Relaxed structures from a DFT study of interstitial F at the coincidence interface of tetragonal MoSi2(110) with Ta-terminated WC-type TaN(0001)

They can include metastable forms and reference structures, such as a clean host or a free molecule. Learned potentials proposed many of the starting structures, and made any amorphous part.

A slab (FMo24N27Si48Ta36), relaxed in r2SCAN with the first 30 atoms held:
136
Lattice="9.0347 0 0 4.4959 7.8367 0 0 0 35.28" pbc="T T F"
N 6.079 0.051 13.647
N 7.564 2.652 13.641
N 10.568 2.676 13.634
N 3.025 5.264 13.631
N 9.002 5.301 13.569
N 3.051 0.059 13.673
N 9.061 0.054 13.688
N 4.552 2.669 13.652
N 6.036 5.262 13.674
Ta 7.537 4.374 15.035
Ta 10.449 4.485 14.988
Ta 9.072 7.039 15.046
Ta 9.118 1.787 15.095
Ta 3.07 1.867 15.096
Ta 4.491 4.326 15.123
Ta 12.073 6.965 15.097
Ta 6.097 1.79 15.19
Ta 6.049 6.993 15.201
Si 8.618 5.545 17.257
Si 1.763 1.58 17.391
Si 4.114 2.877 17.381
Si 8.509 3.006 17.367
Si 4.082 5.661 17.393
Si 10.723 6.897 17.359
Mo 4.014 0.326 17.503
Mo 8.524 0.362 17.492
Mo 10.94 4.186 17.479
Mo 6.291 4.3 17.481
Si 6.278 1.62 17.712
Si 6.337 6.859 17.71
F 4.543 2.667 5.195
Ta 2.997 1.771 6.504
Ta 6.09 1.772 6.504
Ta 9.061 1.793 6.514
Ta 7.572 4.422 6.51
Ta 10.534 4.422 6.508
Ta 4.536 4.455 6.504
Ta 6.033 7.021 6.517
Ta 9.046 6.992 6.51
Ta 12.061 7.021 6.514
N 4.541 2.666 7.938
N 0.031 0.053 7.98
N 3.028 0.057 7.968
N 6.066 0.057 7.966
N 1.526 2.652 7.965
N 7.555 2.653 7.966
N 3.038 5.287 7.965
N 6.029 5.288 7.968
N 9.05 5.279 7.968
Ta 3.037 1.794 9.359
Ta 6.05 1.794 9.36
Ta 9.06 1.79 9.367
Ta 4.536 4.408 9.359
Ta 7.541 4.405 9.355
Ta 10.563 4.405 9.35
Ta 6.03 7.021 9.375
Ta 9.045 7.026 9.356
Ta 12.061 7.021 9.368
N 0.035 0.051 10.814
N 3.035 0.055 10.806
N 6.056 0.061 10.802
N 1.532 2.661 10.795
N 4.545 2.662 10.804
N 7.547 2.659 10.801
N 3.032 5.277 10.796
N 6.033 5.283 10.805
N 9.047 5.28 10.779
Ta 3.037 1.793 12.237
Ta 6.055 1.792 12.247
Ta 9.066 1.792 12.233
Ta 4.535 4.407 12.239
Ta 7.538 4.409 12.209
Ta 10.551 4.409 12.2
Ta 9.04 7.026 12.212
Ta 12.061 7.015 12.234
Ta 6.034 7.02 12.261
Si 0.652 0.996 19.723
Mo 2.922 2.288 19.727
Mo 7.446 2.316 19.733
Si 5.175 3.615 19.724
Si 9.712 3.608 19.679
Si 2.913 4.904 19.702
Si 7.435 4.913 19.716
Mo 5.153 6.217 19.746
Mo 9.692 6.207 19.702
Si 11.935 7.524 19.728
Si 5.15 0.976 19.79
Si 7.444 7.533 19.792
Mo 4.055 0.335 22.002
Mo 8.567 0.342 21.988
Si 1.8 1.658 21.99
Si 6.325 1.658 22.009
Si 4.032 2.949 21.991
Si 8.562 2.952 22.006
Mo 6.304 4.261 21.987
Mo 10.819 4.26 21.98
Si 4.042 5.567 22.012
Si 8.573 5.565 21.993
Si 6.277 6.862 22.012
Si 10.799 6.857 21.988
Mo 2.919 2.299 24.247
Mo 9.684 6.218 24.249
Si 0.655 0.989 24.262
Si 5.174 0.989 24.27
Mo 7.437 2.301 24.251
Si 5.183 3.611 24.262
Si 9.702 3.612 24.262
Si 2.9 4.905 24.262
Si 7.42 4.907 24.262
Mo 5.165 6.217 24.252
Si 7.429 7.528 24.271
Si 11.947 7.529 24.261
Mo 4.053 0.341 26.5
Mo 8.57 0.34 26.499
Si 1.808 1.656 26.544
Si 6.326 1.657 26.546
Si 4.029 2.943 26.544
Si 8.547 2.943 26.545
Mo 6.301 4.259 26.499
Mo 10.818 4.258 26.499
Si 4.054 5.574 26.545
Si 8.573 5.574 26.544
Si 6.276 6.861 26.547
Si 10.794 6.861 26.545
Mo 2.918 2.3 28.694
Mo 7.436 2.3 28.694
Mo 5.166 6.218 28.695
Mo 9.684 6.218 28.694
Si 0.635 0.977 28.779
Si 5.152 0.977 28.781
Si 5.202 3.622 28.779
Si 9.72 3.622 28.78
Si 2.882 4.895 28.78
Si 7.4 4.895 28.779
Si 7.45 7.541 28.782
Si 11.967 7.541 28.779

A slab (FMo24N27Si48Ta36), relaxed in r2SCAN with the first 30 atoms held:
136
Lattice="9.0347 0 0 4.4959 7.8367 0 0 0 35.28" pbc="T T F"
N 6.079 0.051 13.647
N 7.564 2.652 13.641
N 10.568 2.676 13.634
N 3.025 5.264 13.631
N 9.002 5.301 13.569
N 3.051 0.059 13.673
N 9.061 0.054 13.688
N 4.552 2.669 13.652
N 6.036 5.262 13.674
Ta 7.537 4.374 15.035
Ta 10.449 4.485 14.988
Ta 9.072 7.039 15.046
Ta 9.118 1.787 15.095
Ta 3.07 1.867 15.096
Ta 4.491 4.326 15.123
Ta 12.073 6.965 15.097
Ta 6.097 1.79 15.19
Ta 6.049 6.993 15.201
Si 8.618 5.545 17.257
Si 1.763 1.58 17.391
Si 4.114 2.877 17.381
Si 8.509 3.006 17.367
Si 4.082 5.661 17.393
Si 10.723 6.897 17.359
Mo 4.014 0.326 17.503
Mo 8.524 0.362 17.492
Mo 10.94 4.186 17.479
Mo 6.291 4.3 17.481
Si 6.278 1.62 17.712
Si 6.337 6.859 17.71
F 6.056 0.057 5.194
Ta 3.013 1.809 6.514
Ta 6.048 1.843 6.504
Ta 9.086 1.809 6.513
Ta 4.538 4.409 6.516
Ta 7.545 4.409 6.511
Ta 10.559 4.378 6.507
Ta 6.034 7.018 6.517
Ta 9.004 6.997 6.5
Ta 12.1 6.996 6.503
N 6.054 0.055 7.935
N 0.034 0.041 7.969
N 3.036 0.043 7.968
N 1.529 2.664 7.972
N 4.549 2.674 7.969
N 7.543 2.673 7.966
N 3.041 5.282 7.965
N 6.037 5.28 7.979
N 9.038 5.282 7.96
Ta 3.041 1.792 9.364
Ta 6.049 1.795 9.36
Ta 9.056 1.791 9.362
Ta 4.538 4.408 9.369
Ta 7.542 4.408 9.36
Ta 10.559 4.412 9.35
Ta 6.033 7.017 9.375
Ta 9.044 7.021 9.351
Ta 12.059 7.019 9.358
N 0.033 0.05 10.809
N 3.036 0.053 10.806
N 6.056 0.059 10.795
N 1.53 2.661 10.793
N 4.546 2.661 10.81
N 7.547 2.658 10.801
N 3.03 5.28 10.795
N 6.034 5.284 10.81
N 9.047 5.282 10.781
Ta 3.037 1.793 12.238
Ta 6.055 1.791 12.247
Ta 9.066 1.792 12.232
Ta 4.535 4.407 12.241
Ta 7.538 4.409 12.21
Ta 10.551 4.409 12.2
Ta 9.04 7.026 12.211
Ta 12.061 7.015 12.231
Ta 6.034 7.02 12.261
Si 0.653 0.995 19.723
Mo 2.922 2.288 19.727
Mo 7.447 2.316 19.733
Si 5.176 3.615 19.724
Si 9.713 3.608 19.679
Si 2.914 4.903 19.702
Si 7.435 4.912 19.716
Mo 5.153 6.217 19.746
Mo 9.692 6.207 19.702
Si 11.935 7.524 19.728
Si 5.151 0.976 19.79
Si 7.444 7.532 19.792
Mo 4.056 0.335 22.002
Mo 8.568 0.342 21.988
Si 1.801 1.658 21.99
Si 6.326 1.657 22.009
Si 4.032 2.949 21.991
Si 8.563 2.951 22.006
Mo 6.305 4.26 21.987
Mo 10.82 4.26 21.98
Si 4.043 5.567 22.012
Si 8.574 5.565 21.993
Si 6.278 6.862 22.012
Si 10.8 6.856 21.988
Mo 2.92 2.298 24.247
Mo 9.685 6.217 24.249
Si 0.656 0.988 24.262
Si 5.175 0.988 24.27
Mo 7.438 2.3 24.251
Si 5.184 3.61 24.262
Si 9.703 3.611 24.262
Si 2.901 4.904 24.262
Si 7.422 4.906 24.261
Mo 5.166 6.216 24.252
Si 7.43 7.527 24.271
Si 11.948 7.528 24.261
Mo 4.054 0.34 26.5
Mo 8.572 0.34 26.499
Si 1.809 1.655 26.544
Si 6.327 1.656 26.546
Si 4.03 2.942 26.544
Si 8.549 2.942 26.545
Mo 6.303 4.258 26.499
Mo 10.82 4.258 26.499
Si 4.056 5.573 26.545
Si 8.575 5.573 26.544
Si 6.278 6.86 26.547
Si 10.796 6.86 26.545
Mo 2.92 2.299 28.694
Mo 7.437 2.299 28.694
Mo 5.167 6.217 28.695
Mo 9.685 6.217 28.694
Si 0.636 0.976 28.779
Si 5.154 0.976 28.781
Si 5.203 3.621 28.779
Si 9.721 3.621 28.78
Si 2.884 4.894 28.78
Si 7.401 4.894 28.779
Si 7.451 7.54 28.782
Si 11.969 7.54 28.779

A slab (FMo24N27Si48Ta36), relaxed in r2SCAN with the first 30 atoms held:
136
Lattice="9.0347 0 0 4.4959 7.8367 0 0 0 35.28" pbc="T T F"
N 6.079 0.051 13.647
N 7.564 2.652 13.641
N 10.568 2.676 13.634
N 3.025 5.264 13.631
N 9.002 5.301 13.569
N 3.051 0.059 13.673
N 9.061 0.054 13.688
N 4.552 2.669 13.652
N 6.036 5.262 13.674
Ta 7.537 4.374 15.035
Ta 10.449 4.485 14.988
Ta 9.072 7.039 15.046
Ta 9.118 1.787 15.095
Ta 3.07 1.867 15.096
Ta 4.491 4.326 15.123
Ta 12.073 6.965 15.097
Ta 6.097 1.79 15.19
Ta 6.049 6.993 15.201
Si 8.618 5.545 17.257
Si 1.763 1.58 17.391
Si 4.114 2.877 17.381
Si 8.509 3.006 17.367
Si 4.082 5.661 17.393
Si 10.723 6.897 17.359
Mo 4.014 0.326 17.503
Mo 8.524 0.362 17.492
Mo 10.94 4.186 17.479
Mo 6.291 4.3 17.481
Si 6.278 1.62 17.712
Si 6.337 6.859 17.71
Ta 3.038 1.795 6.507
Ta 6.049 1.796 6.507
Ta 9.061 1.794 6.506
Ta 4.537 4.408 6.507
Ta 7.546 4.408 6.503
Ta 10.56 4.407 6.5
Ta 6.034 7.02 6.509
Ta 9.046 7.021 6.503
Ta 12.059 7.02 6.506
N 0.031 0.053 7.975
N 3.039 0.054 7.974
N 6.055 0.055 7.972
N 1.529 2.664 7.97
N 4.541 2.666 7.975
N 7.552 2.664 7.971
N 3.03 5.279 7.97
N 6.037 5.28 7.973
N 9.05 5.279 7.965
Ta 10.559 4.407 9.349
Ta 3.037 1.795 9.363
Ta 6.049 1.794 9.364
Ta 9.06 1.793 9.361
Ta 4.536 4.407 9.363
Ta 7.545 4.407 9.353
Ta 6.033 7.02 9.369
Ta 9.045 7.021 9.354
Ta 12.058 7.02 9.361
N 0.035 0.051 10.81
N 3.035 0.054 10.807
N 6.056 0.059 10.803
N 1.53 2.661 10.796
N 4.545 2.662 10.811
N 7.548 2.659 10.801
N 3.031 5.278 10.796
N 6.034 5.284 10.806
N 9.047 5.28 10.782
Ta 3.037 1.793 12.238
Ta 6.056 1.791 12.248
Ta 9.066 1.792 12.231
Ta 4.535 4.407 12.24
Ta 7.538 4.409 12.208
Ta 10.551 4.409 12.199
Ta 9.039 7.026 12.212
Ta 12.061 7.015 12.232
Ta 6.034 7.02 12.259
Si 0.652 0.996 19.723
Mo 2.922 2.288 19.726
Mo 7.446 2.316 19.732
Si 5.175 3.615 19.726
Si 9.712 3.608 19.68
Si 2.913 4.904 19.702
Si 7.434 4.913 19.717
Mo 5.152 6.218 19.745
Mo 9.691 6.207 19.701
Si 11.934 7.524 19.728
Si 5.151 0.976 19.791
Si 7.443 7.533 19.793
Mo 4.054 0.335 22
Mo 8.566 0.343 21.986
Si 1.801 1.659 21.991
Si 6.324 1.658 22.009
Si 4.032 2.95 21.992
Si 8.56 2.952 22.006
Mo 6.303 4.26 21.987
Mo 10.818 4.26 21.978
Si 4.042 5.567 22.012
Si 8.57 5.564 21.996
Si 6.277 6.861 22.012
Si 10.798 6.856 21.988
Mo 2.921 2.301 24.249
Mo 7.437 2.298 24.248
Mo 5.162 6.219 24.249
Mo 9.682 6.217 24.246
Si 0.656 0.99 24.258
Si 5.175 0.991 24.271
Si 5.181 3.611 24.265
Si 9.701 3.612 24.257
Si 2.901 4.905 24.264
Si 7.415 4.904 24.282
Si 7.428 7.527 24.266
Si 11.945 7.528 24.256
Mo 4.055 0.341 26.495
Mo 8.572 0.342 26.487
Si 1.802 1.654 26.539
Si 6.325 1.67 26.544
Si 8.548 2.945 26.542
Mo 6.311 4.265 26.495
Mo 10.82 4.261 26.494
Si 4.065 5.567 26.543
Si 6.278 6.861 26.544
Si 10.796 6.862 26.534
Si 4.04 2.949 26.575
Si 8.57 5.573 26.551
Si 5.152 1.01 28.741
Mo 2.894 2.286 28.693
Mo 7.443 2.289 28.696
Si 2.91 4.879 28.74
Mo 5.159 6.23 28.696
Mo 9.69 6.222 28.7
Si 11.957 7.536 28.746
Si 0.628 0.974 28.767
Si 9.713 3.633 28.757
Si 7.365 4.876 28.785
Si 7.456 7.531 28.759
Si 5.189 3.615 29.14
F 5.039 3.529 30.785

A slab (FMo24N27Si48Ta36), relaxed in r2SCAN with the first 30 atoms held:
136
Lattice="9.0347 0 0 4.4959 7.8367 0 0 0 35.28" pbc="T T F"
N 6.079 0.051 13.647
N 7.564 2.652 13.641
N 10.568 2.676 13.634
N 3.025 5.264 13.631
N 9.002 5.301 13.569
N 3.051 0.059 13.673
N 9.061 0.054 13.688
N 4.552 2.669 13.652
N 6.036 5.262 13.674
Ta 7.537 4.374 15.035
Ta 10.449 4.485 14.988
Ta 9.072 7.039 15.046
Ta 9.118 1.787 15.095
Ta 3.07 1.867 15.096
Ta 4.491 4.326 15.123
Ta 12.073 6.965 15.097
Ta 6.097 1.79 15.19
Ta 6.049 6.993 15.201
Si 8.618 5.545 17.257
Si 1.763 1.58 17.391
Si 4.114 2.877 17.381
Si 8.509 3.006 17.367
Si 4.082 5.661 17.393
Si 10.723 6.897 17.359
Mo 4.014 0.326 17.503
Mo 8.524 0.362 17.492
Mo 10.94 4.186 17.479
Mo 6.291 4.3 17.481
Si 6.278 1.62 17.712
Si 6.337 6.859 17.71
Ta 3.038 1.795 6.507
Ta 6.049 1.796 6.507
Ta 9.061 1.794 6.506
Ta 4.537 4.408 6.508
Ta 7.546 4.408 6.503
Ta 10.56 4.407 6.5
Ta 6.034 7.02 6.509
Ta 9.046 7.021 6.503
Ta 12.059 7.02 6.506
N 0.031 0.053 7.975
N 3.039 0.054 7.974
N 6.055 0.055 7.972
N 1.529 2.664 7.97
N 4.541 2.666 7.975
N 7.551 2.664 7.971
N 3.03 5.279 7.97
N 6.037 5.28 7.973
N 9.05 5.279 7.965
Ta 10.559 4.407 9.349
Ta 3.037 1.795 9.363
Ta 6.049 1.794 9.364
Ta 9.06 1.793 9.361
Ta 4.535 4.407 9.363
Ta 7.545 4.407 9.353
Ta 6.033 7.02 9.369
Ta 9.045 7.021 9.354
Ta 12.058 7.02 9.361
N 0.035 0.051 10.81
N 3.034 0.054 10.807
N 6.056 0.059 10.803
N 1.53 2.661 10.796
N 4.545 2.662 10.811
N 7.548 2.659 10.801
N 3.031 5.278 10.796
N 6.034 5.284 10.806
N 9.046 5.28 10.782
Ta 3.037 1.793 12.238
Ta 6.056 1.791 12.248
Ta 9.066 1.792 12.231
Ta 4.535 4.407 12.24
Ta 7.538 4.409 12.208
Ta 10.551 4.409 12.199
Ta 9.039 7.026 12.212
Ta 12.061 7.015 12.232
Ta 6.034 7.02 12.259
Si 0.652 0.996 19.723
Mo 2.922 2.288 19.726
Mo 7.447 2.316 19.732
Si 5.175 3.615 19.724
Si 9.712 3.608 19.679
Si 2.913 4.904 19.703
Si 7.435 4.913 19.718
Mo 5.152 6.218 19.745
Mo 9.691 6.207 19.701
Si 11.934 7.524 19.729
Si 5.151 0.976 19.791
Si 7.443 7.533 19.792
Mo 4.055 0.336 22
Mo 8.566 0.343 21.986
Si 1.8 1.659 21.99
Si 6.324 1.659 22.009
Si 4.033 2.95 21.994
Si 8.561 2.952 22.006
Mo 6.304 4.261 21.987
Mo 10.819 4.261 21.978
Si 4.043 5.567 22.012
Si 8.572 5.565 21.994
Si 6.277 6.863 22.012
Si 10.798 6.856 21.989
Mo 2.919 2.3 24.244
Mo 7.439 2.299 24.248
Mo 5.163 6.221 24.249
Si 0.655 0.99 24.257
Si 5.173 0.99 24.265
Si 5.186 3.615 24.282
Si 9.699 3.612 24.263
Si 2.899 4.905 24.258
Si 7.42 4.908 24.265
Mo 9.68 6.217 24.25
Si 7.427 7.527 24.272
Si 11.944 7.528 24.257
Mo 4.049 0.341 26.495
Mo 8.567 0.34 26.487
Si 1.804 1.656 26.533
Si 6.323 1.658 26.543
Si 8.535 2.951 26.543
Mo 6.29 4.254 26.495
Mo 10.815 4.257 26.494
Si 4.052 5.573 26.542
Si 6.276 6.848 26.545
Si 10.798 6.865 26.54
Si 4.03 2.945 26.551
Si 8.561 5.569 26.575
Si 0.642 0.984 28.746
Mo 2.909 2.296 28.699
Mo 7.441 2.289 28.695
Si 9.689 3.64 28.74
Mo 5.157 6.23 28.696
Mo 9.706 6.233 28.694
Si 7.448 7.508 28.74
Si 5.144 0.988 28.759
Si 5.234 3.643 28.785
Si 2.886 4.884 28.759
Si 11.972 7.546 28.768
Si 7.411 4.904 29.138
F 7.558 4.991 30.782
